Relaxed crystal structures

ZrBr3 (P63/mcm), relaxed in r2SCAN+D4:
{"group": "P6_3/mcm", "cell": {"a": 6.86, "c": 6.219}, "sites": [["Zr", "2b", 0, 0, 0], ["Br", "6g", 0.3215, 0, 0.25]]}

HfZrCl6 (P-31m), relaxed in r2SCAN+D4:
{"group": "P-31m", "cell": {"a": 6.441, "c": 5.989}, "sites": [["Zr", "1a", 0, 0, 0], ["Hf", "1b", 0, 0, 0.5], ["Cl", "6k", 0.3173, 0, 0.2556]]}

ZrCl3 (R-3c), relaxed in r2SCAN+D4:
{"group": "R-3c", "cell": {"a": 11.411, "c": 6.041}, "sites": [["Zr", "6b", 0, 0, 0], ["Cl", "18e", 0.1797, 0, 0.25]]}

ZrCl2F (Cmcm), relaxed in r2SCAN+D4:
{"group": "Cmcm", "cell": {"a": 11.982, "b": 5.517, "c": 5.816}, "sites": [["Zr", "4a", 0, 0, 0], ["F", "4c", 0, 0.2803, 0.25], ["Cl", "8g", 0.1491, 0.8026, 0.25]]}

ZrCl3 (P-1), relaxed in r2SCAN+D4:
{"group": "P-1", "cell": {"a": 6.053, "b": 6.214, "c": 7.114, "alpha": 64.3, "beta": 65.15, "gamma": 60.92}, "sites": [["Zr", "2i", 0.1807, 0.1392, 0.4999], ["Cl", "2i", 0.0941, 0.425, 0.719], ["Cl", "2i", 0.249, 0.9234, 0.2435], ["Cl", "2i", 0.4154, 0.746, 0.7556]]}

ZrMoO2Cl4 (C2/m), relaxed in r2SCAN+D4:
{"group": "C2/m", "cell": {"a": 12.622, "b": 3.866, "c": 7.255, "beta": 106.72}, "sites": [["Zr", "2a", 0, 0, 0], ["Mo", "2c", 0, 0, 0.5], ["O", "2b", 0, 0.5, 0], ["O", "2d", 0, 0.5, 0.5], ["Cl", "4i", 0.1438, 0, 0.3326], ["Cl", "4i", 0.1446, 0, 0.8116]]}
